Relaxed point defects in CsIOF4 (Pnma)

Each is one defect in a periodic cell, named by the atoms that it adds and removes. Nearby atoms may have rearranged, and its site needn't be the most stable one. Unless it was free, the lattice is the bulk crystal's, which may come from another functional.

Cl in place of one O atom (ClCs16F64I16O15, charge -1), loosely relaxed in r2SCAN:
112
Lattice="-12.331 0 0 -6.1655 12.1135 0 0 0 -15.3986" pbc="T T T"
F -8.184 3.166 -14.116
F -2.016 3.164 -14.064
F -14.366 5.933 -14.077
F -8.176 5.93 -14.137
F -14.367 9.216 -14.142
F -8.207 9.234 -14.083
F -14.341 11.98 -14.116
F -8.152 12.005 -14.059
Cs -10.881 1.516 -13.87
Cs -4.726 1.513 -13.862
O -5.963 4.544 -13.851
Cs -10.895 7.579 -13.852
Cs -4.739 7.561 -13.853
O -12.136 10.575 -13.866
O -12.138 4.567 -13.816
O -5.965 10.572 -13.813
I -13.615 4.555 -12.876
I -7.447 4.553 -12.922
I -13.614 10.583 -12.928
I -7.443 10.598 -12.873
F -12.817 9.163 -11.753
F -12.811 12.001 -11.754
F -12.799 3.144 -11.712
F -6.66 3.131 -11.742
F -12.813 5.977 -11.701
F -6.644 5.971 -11.747
F -6.659 9.161 -11.704
F -6.611 11.996 -11.702
F -9.729 3.165 -11.462
F -9.71 6.021 -11.46
F -15.875 9.113 -11.456
F -3.572 3.141 -11.437
F -3.582 5.976 -11.428
F -9.756 9.182 -11.432
F -15.878 11.965 -11.449
F -9.724 12.015 -11.425
I -10.478 4.593 -10.266
I -16.642 10.537 -10.26
I -4.353 4.546 -10.239
I -10.52 10.609 -10.237
O -8.97 4.59 -9.379
O -15.139 10.533 -9.363
Cs -7.797 1.511 -9.325
Cs -1.464 1.516 -9.254
O -2.858 4.556 -9.333
Cs -13.961 7.545 -9.269
Cs -7.798 7.593 -9.271
O -9.031 10.583 -9.323
F -11.174 3.207 -9.071
F -17.333 11.925 -9.062
F -5.073 3.151 -9.048
F -5.095 5.914 -9.017
F -11.19 5.959 -9.026
F -11.278 9.24 -9.026
F -5.032 9.169 -9.027
F -11.235 12.005 -9.04
F -7.308 0.058 -6.556
F -2.049 0.104 -6.628
F -7.263 2.919 -6.58
F -2.044 2.926 -6.616
F -13.301 6.122 -6.397
F -7.213 6.223 -6.419
F -13.347 8.879 -6.41
F -7.123 8.979 -6.41
Cl -11.575 1.504 -6.297
Cs -4.632 4.49 -6.079
Cs -10.578 4.621 -6.069
O -15.541 7.474 -6.123
O -9.385 7.661 -6.132
Cs -16.736 10.508 -6.067
Cs -10.798 10.647 -6.076
O -3.874 1.513 -5.411
I -7.97 1.511 -5.3
I -2.123 1.509 -5.229
I -14.06 7.492 -5.189
I -7.904 7.625 -5.2
F -8.691 2.974 -4.075
F -8.725 0.082 -4.049
F -14.853 6.105 -3.988
F -8.712 6.212 -4.025
F -14.852 8.918 -4.02
F -8.674 9.024 -4.002
F -2.362 0.054 -3.851
F -2.358 2.95 -3.832
F -5.634 6.156 -3.653
F -11.78 8.968 -3.652
F -5.603 8.957 -3.66
F -11.767 6.17 -3.646
F -5.56 3.034 -3.48
F -11.718 12.093 -3.472
F -11.76 3.041 -3.43
F -17.932 12.095 -3.421
I -10.938 1.512 -2.46
I -4.765 1.512 -2.457
I -10.949 7.575 -2.476
I -4.796 7.552 -2.482
Cs -7.522 4.487 -1.618
Cs -13.689 10.643 -1.62
O -6.207 1.51 -1.457
Cs -13.665 4.51 -1.527
O -12.412 7.575 -1.513
O -6.259 7.566 -1.52
Cs -7.501 10.627 -1.531
O -12.325 1.517 -1.384
F -10.077 0.173 -1.271
F -10.068 2.852 -1.278
F -10.196 6.184 -1.291
F -4.044 6.181 -1.27
F -16.37 8.948 -1.308
F -10.189 8.951 -1.276
F -3.958 0.171 -1.234
F -3.969 2.864 -1.239

Cl in place of one O atom (ClCs16F64I16O15, atomic moments summing to 0.8 μB), loosely relaxed in r2SCAN:
112
Lattice="-12.331 0 0 -6.1655 12.1135 0 0 0 -15.3986" pbc="T T T"
F -8.266 3.162 -14.106
F -2.112 3.158 -14.106
F -14.45 5.925 -14.122
F -8.264 5.931 -14.117
F -14.417 9.206 -14.112
F -8.281 9.215 -14.122
F -14.433 11.973 -14.109
F -8.265 11.984 -14.111
O -12.231 4.547 -13.857
O -6.058 10.585 -13.858
Cs -10.963 1.513 -13.835
Cs -4.788 1.515 -13.81
O -6.051 4.548 -13.85
Cs -10.96 7.574 -13.821
Cs -4.792 7.569 -13.826
O -12.21 10.598 -13.849
I -13.707 4.548 -12.914
I -7.528 4.552 -12.909
I -13.687 10.59 -12.909
I -7.535 10.592 -12.916
F -12.906 3.132 -11.746
F -6.724 3.138 -11.732
F -12.9 5.968 -11.744
F -6.721 5.961 -11.731
F -12.878 9.183 -11.73
F -6.738 9.167 -11.747
F -12.885 12.006 -11.732
F -6.726 12.004 -11.746
F -9.829 3.144 -11.385
F -3.644 3.146 -11.362
F -9.77 5.977 -11.398
F -3.645 5.973 -11.357
F -15.937 9.177 -11.416
F -9.806 9.184 -11.366
F -15.982 12.008 -11.378
F -9.8 12.012 -11.361
I -10.625 4.58 -10.23
I -4.445 4.556 -10.182
I -16.788 10.566 -10.236
I -10.601 10.597 -10.186
Cs -7.826 1.514 -9.352
Cs -1.712 1.517 -9.276
O -9.167 4.545 -9.262
Cs -14.05 7.587 -9.276
Cs -7.89 7.558 -9.275
O -15.331 10.585 -9.266
O -2.968 4.562 -9.242
O -9.122 10.588 -9.249
F -11.342 5.999 -9.053
F -5.179 9.139 -9.071
F -11.45 3.248 -9.04
F -5.169 3.159 -8.99
F -5.196 5.926 -8.969
F -11.344 9.217 -8.98
F -17.608 11.894 -9.038
F -11.325 11.987 -8.984
Cl -10.09 1.506 -6.645
F -7.091 0.119 -6.397
F -1.04 0.103 -6.44
F -13.362 2.91 -6.434
F -7.079 2.877 -6.394
F -7.193 6.146 -6.362
F -13.351 6.203 -6.408
F -7.177 8.911 -6.401
F -13.334 8.969 -6.368
O -3.215 1.515 -6.065
Cs -4.403 4.536 -6.11
Cs -10.717 4.742 -6.136
O -15.544 7.576 -6.083
O -9.388 7.564 -6.076
Cs -16.885 10.388 -6.141
Cs -10.566 10.599 -6.109
I -1.688 1.507 -5.207
I -7.894 7.546 -5.161
I -14.051 7.578 -5.167
I -7.741 1.499 -5.139
F -8.612 0.077 -4.021
F -2.437 0.102 -3.987
F -8.602 2.921 -4.013
F -2.424 2.914 -3.984
F -8.688 6.149 -3.967
F -14.833 6.159 -3.986
F -14.832 8.98 -3.975
F -8.661 8.971 -3.979
F -11.733 0.087 -3.674
F -11.721 2.933 -3.671
F -5.6 6.154 -3.659
F -11.75 8.989 -3.652
F -5.478 0.05 -3.643
F -5.465 2.969 -3.644
F -11.778 6.172 -3.642
F -5.602 8.97 -3.643
I -10.933 1.506 -2.509
I -4.728 1.508 -2.481
I -10.954 7.579 -2.468
I -4.785 7.555 -2.475
O -12.409 1.511 -1.567
O -6.239 1.512 -1.594
Cs -13.663 4.532 -1.561
Cs -7.501 4.524 -1.555
Cs -13.664 10.606 -1.557
Cs -7.5 10.599 -1.562
O -12.429 7.59 -1.525
O -6.258 7.556 -1.527
F -10.202 0.118 -1.303
F -10.19 2.884 -1.3
F -10.223 6.187 -1.27
F -4.049 6.163 -1.284
F -16.369 8.935 -1.275
F -10.208 8.96 -1.271
F -4.023 0.138 -1.246
F -4.017 2.875 -1.249

Cl in place of one O atom (ClCs16F64I16O15, charge +1), relaxed in HSE06:
112
Lattice="-12.331 0 0 -6.1655 12.1135 0 0 0 -15.3986" pbc="T T T"
F -8.281 3.163 -14.096
F -2.124 3.197 -14.107
F -14.41 5.946 -14.068
F -8.3 5.916 -14.078
F -14.449 9.24 -14.084
F -8.241 9.218 -14.073
F -14.415 11.995 -14.108
F -8.257 11.969 -14.116
O -12.23 4.532 -13.876
O -6.086 4.554 -13.918
O -12.229 10.593 -13.903
O -6.045 10.613 -13.863
Cs -10.936 1.517 -13.797
Cs -4.722 1.519 -13.795
Cs -10.938 7.563 -13.785
Cs -4.774 7.587 -13.787
I -13.677 4.549 -12.909
I -7.518 4.543 -12.929
I -13.673 10.613 -12.931
I -7.503 10.61 -12.911
F -12.874 3.146 -11.751
F -6.661 3.15 -11.79
F -6.701 5.933 -11.77
F -12.875 9.217 -11.765
F -12.826 12.008 -11.786
F -6.703 12.018 -11.752
F -12.851 5.923 -11.741
F -6.701 9.227 -11.737
F -9.775 3.106 -11.256
F -3.635 3.171 -11.301
F -9.773 5.884 -11.28
F -3.622 5.972 -11.323
F -9.788 9.198 -11.329
F -15.945 9.278 -11.303
F -9.791 11.989 -11.297
F -15.931 12.051 -11.263
I -4.415 4.588 -10.151
I -10.586 10.575 -10.154
I -10.58 4.511 -10.108
I -16.753 10.644 -10.126
Cs -7.681 1.52 -9.5
Cs -1.697 1.518 -9.28
Cs -7.837 7.546 -9.295
Cs -14.006 7.605 -9.297
O -2.95 4.579 -9.209
O -15.308 10.631 -9.154
O -9.127 10.57 -9.203
O -9.13 4.512 -9.145
F -11.317 5.932 -8.969
F -5.134 5.98 -8.971
F -11.321 9.182 -8.984
F -5.17 9.223 -8.998
F -11.347 3.167 -8.888
F -5.167 3.226 -8.945
F -11.335 11.933 -8.942
F -17.518 11.983 -8.897
Cl -9.549 1.515 -6.462
F -1.081 0.102 -6.375
F -7.102 0.183 -6.434
F -7.086 2.827 -6.43
F -13.396 2.869 -6.383
F -7.189 6.052 -6.361
F -13.373 6.307 -6.388
F -7.168 8.809 -6.4
F -13.374 9.07 -6.363
Cs -4.29 4.631 -6.154
Cs -10.46 10.485 -6.162
Cs -10.841 4.778 -6.112
O -9.364 7.465 -6.081
O -15.554 7.662 -6.072
Cs -16.999 10.353 -6.13
O -3.261 1.499 -6.04
I -7.643 1.506 -5.172
I -1.756 1.493 -5.164
I -7.878 7.443 -5.172
I -14.067 7.685 -5.168
F -8.625 0.153 -4.214
F -8.615 2.862 -4.21
F -2.499 0.095 -3.971
F -2.49 2.903 -3.977
F -8.666 6.058 -4.002
F -14.813 6.261 -4.006
F -8.632 8.87 -4.017
F -14.853 9.074 -4.001
F -5.579 0.098 -3.921
F -5.571 2.896 -3.919
F -11.706 0.082 -3.711
F -11.688 2.877 -3.72
F -5.565 6.105 -3.599
F -11.768 6.239 -3.622
F -5.614 8.896 -3.617
F -11.724 9.031 -3.599
I -4.9 1.494 -2.635
I -10.958 1.478 -2.511
I -4.786 7.518 -2.438
I -10.946 7.618 -2.438
O -6.502 1.498 -1.95
O -12.451 1.496 -1.622
Cs -13.669 4.562 -1.541
Cs -7.545 4.57 -1.498
O -6.247 7.51 -1.492
O -12.41 7.624 -1.496
Cs -13.707 10.554 -1.503
Cs -7.508 10.558 -1.541
F -4.351 0.128 -1.375
F -4.34 2.85 -1.369
F -10.261 0.09 -1.324
F -10.226 2.851 -1.324
F -4.036 6.145 -1.266
F -10.226 6.227 -1.262
F -16.393 8.905 -1.259
F -10.194 8.985 -1.261

Cl in place of one O atom (ClCs16F64I16O15, atomic moments summing to 0.8 μB), relaxed in HSE06:
112
Lattice="-12.331 0 0 -6.1655 12.1135 0 0 0 -15.3986" pbc="T T T"
F -8.275 3.169 -14.095
F -2.12 3.165 -14.095
F -14.455 5.912 -14.112
F -8.271 5.918 -14.106
F -14.417 9.224 -14.1
F -8.28 9.238 -14.112
F -14.43 11.972 -14.099
F -8.264 11.984 -14.1
O -12.251 4.546 -13.863
O -6.073 4.544 -13.858
O -12.223 10.606 -13.853
O -6.07 10.596 -13.861
Cs -10.955 1.516 -13.84
Cs -4.783 1.516 -13.813
Cs -10.953 7.577 -13.824
Cs -4.785 7.571 -13.829
I -13.715 4.546 -12.919
I -7.536 4.548 -12.916
I -13.689 10.599 -12.915
I -7.536 10.602 -12.921
F -12.919 3.147 -11.76
F -6.737 5.944 -11.75
F -12.919 5.953 -11.761
F -6.747 9.19 -11.764
F -6.737 12.001 -11.761
F -6.737 3.15 -11.75
F -12.889 9.204 -11.747
F -12.895 12.005 -11.75
F -9.842 3.163 -11.366
F -9.784 5.975 -11.38
F -15.949 9.184 -11.394
F -16.003 11.99 -11.36
F -3.656 3.167 -11.345
F -3.659 5.97 -11.339
F -9.822 9.196 -11.348
F -9.819 11.993 -11.344
I -10.628 4.589 -10.224
I -4.448 4.564 -10.178
I -16.796 10.56 -10.229
I -10.611 10.593 -10.179
Cs -7.818 1.515 -9.351
Cs -1.7 1.519 -9.278
O -9.18 4.556 -9.259
Cs -14.041 7.587 -9.276
Cs -7.88 7.561 -9.276
O -15.35 10.581 -9.259
O -2.982 4.568 -9.239
O -9.145 10.585 -9.242
F -11.342 5.997 -9.06
F -5.187 9.146 -9.075
F -5.173 3.178 -9.001
F -11.442 3.265 -9.046
F -5.195 5.922 -8.977
F -11.354 9.225 -8.988
F -17.608 11.88 -9.045
F -11.336 11.973 -8.992
Cl -10.048 1.508 -6.645
F -7.084 0.129 -6.391
F -1.032 0.117 -6.432
F -13.354 2.903 -6.427
F -7.067 2.867 -6.39
F -7.197 6.145 -6.36
F -13.349 6.209 -6.4
F -7.168 8.89 -6.396
F -13.338 8.952 -6.366
O -3.195 1.518 -6.077
Cs -4.419 4.531 -6.11
Cs -10.721 4.735 -6.133
O -15.536 7.571 -6.087
O -9.374 7.556 -6.082
Cs -16.886 10.392 -6.139
Cs -10.58 10.6 -6.11
I -7.75 1.501 -5.155
I -1.681 1.511 -5.215
I -7.89 7.536 -5.172
I -14.052 7.573 -5.176
F -8.598 0.091 -4.037
F -2.423 0.118 -4.011
F -8.59 2.913 -4.032
F -2.412 2.904 -4.007
F -14.824 6.163 -4.011
F -8.676 6.152 -3.993
F -14.825 8.962 -3.998
F -8.649 8.951 -4.004
F -11.719 0.088 -3.656
F -11.709 2.91 -3.654
F -5.473 0.059 -3.619
F -5.462 2.948 -3.62
F -11.762 6.19 -3.623
F -5.585 6.167 -3.639
F -11.739 8.977 -3.632
F -5.588 8.953 -3.623
I -10.929 1.496 -2.502
I -4.728 1.502 -2.47
I -10.946 7.584 -2.459
I -4.778 7.553 -2.464
O -12.395 1.502 -1.563
O -6.225 1.506 -1.581
Cs -13.669 4.527 -1.559
Cs -7.509 4.52 -1.555
Cs -13.672 10.608 -1.557
Cs -7.504 10.601 -1.561
O -12.407 7.593 -1.513
O -6.236 7.553 -1.514
F -10.196 0.122 -1.314
F -4.02 0.144 -1.25
F -10.187 2.862 -1.311
F -4.017 2.858 -1.252
F -10.217 6.202 -1.278
F -4.04 6.171 -1.294
F -16.361 8.923 -1.282
F -10.197 8.956 -1.283

Cl in place of one O atom (ClCs16F64I16O15, charge -1), relaxed in HSE06:
112
Lattice="-12.331 0 0 -6.1655 12.1135 0 0 0 -15.3986" pbc="T T T"
F -8.181 3.182 -14.105
F -2.012 3.179 -14.056
F -14.371 5.922 -14.071
F -8.18 5.925 -14.132
F -14.365 9.229 -14.138
F -8.217 9.25 -14.075
F -14.34 11.973 -14.108
F -8.155 11.996 -14.047
Cs -10.875 1.517 -13.867
Cs -4.719 1.518 -13.853
O -5.978 4.553 -13.86
Cs -10.887 7.584 -13.854
Cs -4.728 7.565 -13.856
O -12.148 10.582 -13.875
O -12.155 4.572 -13.825
O -5.983 10.573 -13.819
I -13.617 4.561 -12.881
I -7.449 4.562 -12.93
I -13.615 10.583 -12.939
I -7.448 10.597 -12.88
F -6.669 3.155 -11.761
F -6.653 5.968 -11.768
F -12.823 9.175 -11.778
F -12.822 11.987 -11.772
F -12.806 3.165 -11.727
F -12.823 5.975 -11.724
F -6.67 9.171 -11.727
F -6.626 11.98 -11.718
F -3.584 3.149 -11.41
F -9.736 3.188 -11.435
F -9.717 6.024 -11.434
F -3.598 5.96 -11.403
F -15.873 9.115 -11.432
F -9.766 9.203 -11.407
F -15.889 11.947 -11.428
F -9.735 12.011 -11.4
I -10.488 4.606 -10.259
I -16.645 10.529 -10.255
I -4.362 4.542 -10.229
I -10.525 10.616 -10.228
O -8.992 4.601 -9.369
O -15.152 10.528 -9.361
Cs -7.791 1.51 -9.329
O -2.878 4.554 -9.326
Cs -13.947 7.544 -9.267
Cs -7.789 7.597 -9.271
O -9.044 10.589 -9.321
Cs -1.436 1.517 -9.249
F -11.182 3.232 -9.083
F -17.342 11.903 -9.08
F -5.076 3.157 -9.047
F -5.097 5.902 -9.019
F -11.201 5.959 -9.031
F -5.031 9.172 -9.034
F -11.273 9.256 -9.028
F -11.233 12.001 -9.042
F -7.298 0.064 -6.558
F -2.046 0.108 -6.614
F -7.256 2.904 -6.58
F -2.041 2.909 -6.606
Cl -11.528 1.501 -6.379
F -13.308 6.11 -6.389
F -7.212 6.238 -6.412
F -13.337 8.851 -6.403
F -7.131 8.975 -6.407
Cs -4.653 4.483 -6.077
Cs -10.604 4.592 -6.067
O -15.528 7.462 -6.13
O -9.375 7.661 -6.138
Cs -16.755 10.529 -6.069
Cs -10.818 10.647 -6.076
O -3.849 1.509 -5.435
I -7.945 1.505 -5.305
I -2.108 1.505 -5.244
I -14.058 7.475 -5.2
I -7.904 7.629 -5.21
F -8.694 0.093 -4.07
F -8.662 2.955 -4.095
F -14.84 6.1 -4.014
F -8.701 6.23 -4.046
F -14.837 8.888 -4.042
F -8.669 9.016 -4.027
F -2.371 0.068 -3.884
F -2.369 2.926 -3.868
F -11.755 6.186 -3.622
F -5.622 6.174 -3.631
F -5.592 8.943 -3.639
F -11.775 8.955 -3.629
F -11.759 0.005 -3.411
F -5.562 0 -3.444
F -11.763 3.012 -3.416
F -5.57 3.006 -3.448
I -10.946 7.58 -2.464
I -4.789 7.555 -2.472
I -10.931 1.51 -2.445
I -4.768 1.507 -2.429
Cs -7.536 4.484 -1.621
Cs -13.705 10.646 -1.623
Cs -13.677 4.5 -1.537
O -12.391 7.577 -1.494
O -6.235 7.569 -1.504
Cs -7.508 10.634 -1.538
O -12.306 1.514 -1.372
O -6.193 1.503 -1.423
F -10.07 0.181 -1.277
F -10.064 2.841 -1.284
F -10.191 6.198 -1.297
F -4.037 6.19 -1.282
F -16.357 8.939 -1.314
F -10.185 8.95 -1.284
F -3.952 0.181 -1.227
F -3.969 2.849 -1.234

Se in place of one I atom (Cs16F64I15O16Se, charge -1), loosely relaxed in r2SCAN:
112
Lattice="-12.331 0 0 -6.1655 12.1135 0 0 0 -15.3986" pbc="T T T"
Cs -11.014 1.513 -14.072
F -8.287 3.144 -14.091
F -2.115 3.159 -14.091
F -14.456 5.944 -14.083
F -8.305 5.911 -14.09
F -14.477 9.238 -14.092
F -8.295 9.2 -14.089
F -14.448 12.005 -14.085
F -8.277 11.985 -14.092
Cs -4.805 1.516 -13.844
O -6.081 4.538 -13.815
O -12.241 4.557 -13.822
Cs -11.001 7.588 -13.837
Cs -4.836 7.554 -13.836
O -12.248 10.598 -13.811
O -6.077 10.577 -13.823
I -13.724 4.55 -12.893
I -7.566 4.532 -12.887
I -13.733 10.61 -12.884
I -7.561 10.59 -12.894
F -12.932 3.141 -11.709
F -6.764 3.119 -11.707
F -6.776 5.949 -11.702
F -12.933 5.964 -11.706
F -12.949 9.189 -11.7
F -6.774 9.173 -11.708
F -12.926 12.017 -11.702
F -6.765 11.997 -11.711
F -9.847 3.143 -11.385
F -3.683 3.132 -11.374
F -9.852 5.966 -11.376
F -3.688 5.963 -11.363
F -16.023 9.183 -11.385
F -9.858 9.185 -11.369
F -16.01 12.007 -11.382
F -9.846 12.015 -11.368
I -10.642 4.544 -10.197
I -4.481 4.54 -10.191
I -16.808 10.601 -10.199
I -10.647 10.604 -10.191
Cs -7.925 1.516 -9.269
O -9.155 4.546 -9.271
O -2.997 4.54 -9.26
O -15.32 10.591 -9.275
O -9.163 10.595 -9.261
Cs -1.722 1.515 -9.216
Cs -14.076 7.58 -9.246
Cs -7.911 7.566 -9.249
F -11.361 3.15 -8.999
F -5.2 3.145 -8.998
F -11.373 5.927 -8.99
F -5.212 5.917 -8.979
F -11.384 9.227 -8.982
F -5.209 9.216 -8.995
F -17.523 11.993 -8.995
F -11.362 11.998 -8.994
F -7.006 0.136 -6.47
F -7.007 2.891 -6.46
F -0.94 0.132 -6.396
F -13.264 2.885 -6.391
F -13.274 6.195 -6.399
F -7.096 6.181 -6.407
F -7.101 8.943 -6.397
F -13.262 8.961 -6.399
O -9.231 1.512 -6.264
O -9.315 7.564 -6.153
O -3.13 1.514 -6.098
Cs -4.371 4.497 -6.092
O -15.484 7.583 -6.149
Cs -10.54 10.637 -6.093
Cs -10.642 4.467 -6.006
Cs -16.807 10.671 -6.008
I -7.788 1.51 -5.271
I -14.013 7.581 -5.199
I -7.845 7.557 -5.201
I -1.65 1.509 -5.149
F -8.594 0.073 -4.154
F -8.594 2.938 -4.146
F -2.494 0.094 -3.993
F -2.488 2.92 -3.984
F -14.809 6.152 -4.042
F -8.667 6.158 -4.025
F -14.833 8.975 -4.016
F -8.64 8.983 -4.038
F -11.896 0.101 -3.78
F -11.879 2.932 -3.772
F -5.572 6.066 -3.662
F -11.741 6.263 -3.657
F -5.575 8.882 -3.653
F -11.73 9.075 -3.657
F -5.546 0.098 -3.639
F -5.546 2.916 -3.637
Se -11.147 1.513 -2.513
I -4.723 1.506 -2.466
I -4.77 7.464 -2.473
I -10.931 7.675 -2.472
O -12.528 1.516 -1.652
Cs -7.716 4.399 -1.609
Cs -13.484 4.464 -1.633
Cs -13.885 10.731 -1.606
Cs -7.32 10.677 -1.634
O -6.195 1.503 -1.513
O -6.245 7.455 -1.53
O -12.406 7.681 -1.528
F -10.366 0.129 -1.37
F -10.356 2.891 -1.375
F -3.974 0.136 -1.26
F -3.984 2.885 -1.264
F -4.008 6.099 -1.275
F -10.208 6.275 -1.269
F -16.376 8.861 -1.267
F -10.171 9.038 -1.272

Se in place of one I atom (Cs16F64I15O16Se, charge +1), loosely relaxed in r2SCAN:
112
Lattice="-12.331 0 0 -6.1655 12.1135 0 0 0 -15.3986" pbc="T T T"
F -8.357 3.204 -14.215
F -8.269 5.965 -14.152
F -2.174 3.134 -14.129
F -14.48 5.901 -14.077
F -14.459 9.172 -14.116
F -8.321 9.185 -14.085
F -14.433 11.942 -14.082
F -8.321 11.955 -14.118
O -6.097 4.519 -13.924
O -6.106 10.576 -13.857
Cs -4.838 1.476 -13.809
O -12.274 4.488 -13.846
Cs -10.995 7.513 -13.806
Cs -4.826 7.56 -13.812
O -12.234 10.533 -13.848
Cs -10.936 1.433 -13.683
I -7.571 4.539 -12.977
I -13.745 4.489 -12.897
I -13.706 10.537 -12.898
I -7.574 10.578 -12.899
F -6.791 3.092 -11.826
F -6.748 5.913 -11.779
F -12.945 3.063 -11.737
F -12.933 5.888 -11.718
F -12.906 9.122 -11.729
F -6.767 9.163 -11.74
F -12.894 11.951 -11.73
F -6.75 11.982 -11.727
F -9.832 3.09 -11.376
F -3.699 3.09 -11.363
F -9.82 5.913 -11.395
F -3.672 5.914 -11.371
F -16 9.144 -11.379
F -9.827 9.166 -11.366
F -15.975 11.968 -11.364
F -9.827 11.991 -11.359
I -10.643 4.515 -10.216
I -4.492 4.515 -10.196
I -16.815 10.551 -10.211
I -10.631 10.572 -10.187
Cs -7.879 1.475 -9.4
Cs -1.747 1.485 -9.264
O -9.177 4.507 -9.258
Cs -14.065 7.533 -9.294
Cs -7.92 7.529 -9.297
O -3.019 4.498 -9.248
O -15.354 10.546 -9.244
O -9.156 10.573 -9.242
F -5.254 3.147 -8.989
F -11.411 3.151 -9.01
F -11.379 5.917 -9.035
F -5.213 5.915 -9.004
F -11.364 9.18 -8.995
F -5.239 9.163 -9.032
F -17.571 11.928 -9.009
F -11.373 11.954 -8.98
F -7.192 0.048 -6.398
O -9.268 1.632 -6.372
F -6.815 2.658 -6.373
F -13.37 2.917 -6.359
F -7.142 6.136 -6.385
F -13.366 6.189 -6.384
F -7.154 8.92 -6.441
F -13.278 8.959 -6.432
F -0.926 0.129 -6.306
Cs -10.675 4.593 -6.213
Cs -16.807 10.541 -6.249
Cs -10.556 10.553 -6.154
Cs -4.306 4.598 -6.145
O -9.358 7.528 -6.137
O -15.526 7.641 -6.102
O -3.189 1.451 -5.967
I -7.89 1.52 -5.312
I -7.872 7.544 -5.212
I -14.028 7.623 -5.196
I -1.665 1.524 -5.114
F -8.457 3.139 -4.348
F -11.297 2.351 -4.023
F -8.655 6.148 -4.007
F -14.846 6.251 -3.973
F -8.674 8.965 -4.036
F -14.773 9.089 -4.043
F -9.357 0.359 -3.915
F -2.418 2.946 -3.919
F -5.693 0.086 -3.793
F -2.351 0.128 -3.84
F -5.587 2.888 -3.791
F -11.75 6.075 -3.7
F -5.554 6.271 -3.735
F -11.742 8.927 -3.665
F -5.565 9.126 -3.719
F -11.645 0.338 -2.795
I -4.89 1.466 -2.569
Se -10.42 1.552 -2.593
I -10.951 7.482 -2.515
I -4.794 7.701 -2.545
O -6.412 1.521 -1.707
Cs -7.336 4.648 -1.599
O -12.433 7.47 -1.581
O -6.297 7.688 -1.645
Cs -13.876 4.688 -1.505
Cs -13.596 10.531 -1.506
Cs -7.689 10.472 -1.496
O -11.665 2.343 -1.412
F -4.266 0.049 -1.339
F -4.165 2.833 -1.343
F -10.204 6.083 -1.343
F -4.114 6.295 -1.325
F -10.232 8.846 -1.274
F -16.413 9.068 -1.317
F -9.826 0.476 -1.24
F -10.742 3.317 -0.833

Se in place of one I atom (Cs16F64I15O16Se, charge -1), loosely relaxed in HSE06:
112
Lattice="-12.331 0 0 -6.1655 12.1135 0 0 0 -15.3986" pbc="T T T"
Cs -11.004 1.513 -14.083
F -8.291 3.151 -14.081
F -2.121 3.17 -14.081
F -14.457 5.932 -14.077
F -8.304 5.898 -14.081
F -8.29 9.22 -14.082
F -14.471 9.258 -14.083
F -14.443 12.004 -14.076
F -8.274 11.98 -14.081
Cs -4.798 1.516 -13.85
O -6.095 4.535 -13.819
O -12.256 4.556 -13.826
Cs -10.99 7.59 -13.845
Cs -4.827 7.556 -13.843
O -12.255 10.607 -13.814
O -6.083 10.584 -13.824
I -13.729 4.549 -12.899
I -7.569 4.527 -12.895
I -13.73 10.62 -12.893
I -7.557 10.597 -12.901
F -6.777 3.129 -11.724
F -12.946 3.153 -11.727
F -12.945 5.95 -11.723
F -6.785 5.932 -11.721
F -12.956 9.21 -11.72
F -6.782 9.193 -11.723
F -12.932 12.015 -11.72
F -6.771 11.993 -11.729
F -9.86 3.162 -11.372
F -3.692 3.152 -11.359
F -9.86 5.962 -11.36
F -16.038 9.192 -11.369
F -9.872 9.195 -11.353
F -16.026 11.989 -11.368
F -9.858 11.997 -11.354
F -3.695 5.957 -11.347
I -4.477 4.546 -10.185
I -10.641 4.551 -10.192
I -16.813 10.598 -10.193
I -10.649 10.602 -10.185
Cs -7.917 1.516 -9.266
O -3.004 4.548 -9.257
O -9.165 4.554 -9.271
O -15.337 10.588 -9.272
O -9.177 10.592 -9.256
Cs -1.712 1.517 -9.216
Cs -14.067 7.581 -9.245
Cs -7.9 7.566 -9.247
F -11.359 3.169 -9.008
F -5.195 3.162 -9.008
F -11.371 5.922 -8.997
F -5.212 5.911 -8.988
F -11.389 9.236 -8.992
F -5.215 9.225 -9.002
F -17.527 11.979 -9.004
F -11.364 11.986 -9.005
F -7.005 0.145 -6.463
F -7.003 2.88 -6.456
F -0.941 0.143 -6.386
F -13.261 2.878 -6.383
F -13.27 6.202 -6.389
F -7.096 6.182 -6.396
F -13.265 8.944 -6.389
F -7.101 8.922 -6.388
O -9.216 1.513 -6.28
O -15.471 7.575 -6.154
O -9.303 7.555 -6.157
O -3.11 1.517 -6.101
Cs -4.384 4.495 -6.094
Cs -10.551 10.637 -6.096
Cs -10.655 4.458 -6.001
Cs -16.823 10.678 -6.001
I -7.79 1.51 -5.282
I -1.64 1.512 -5.153
I -7.845 7.548 -5.207
I -14.012 7.574 -5.205
F -8.587 0.09 -4.177
F -8.587 2.926 -4.171
F -14.8 6.157 -4.059
F -8.631 8.959 -4.055
F -2.486 0.111 -4.016
F -2.481 2.911 -4.009
F -8.659 6.162 -4.042
F -14.823 8.953 -4.031
F -11.878 0.109 -3.756
F -11.864 2.917 -3.748
F -5.541 0.103 -3.615
F -5.542 2.894 -3.615
F -5.557 6.077 -3.641
F -11.732 6.285 -3.637
F -5.565 8.861 -3.633
F -11.717 9.067 -3.637
Se -11.152 1.51 -2.499
I -4.727 1.5 -2.454
I -4.768 7.463 -2.462
I -10.932 7.679 -2.461
O -12.521 1.513 -1.642
Cs -13.493 4.446 -1.632
Cs -7.731 4.391 -1.61
Cs -13.901 10.74 -1.607
Cs -7.325 10.69 -1.633
O -6.184 1.498 -1.499
O -6.23 7.455 -1.52
O -12.396 7.686 -1.521
F -10.359 0.14 -1.379
F -10.35 2.873 -1.384
F -3.973 0.142 -1.268
F -3.987 2.869 -1.273
F -4.005 6.103 -1.286
F -10.21 6.289 -1.277
F -16.369 8.845 -1.275
F -10.17 9.034 -1.282
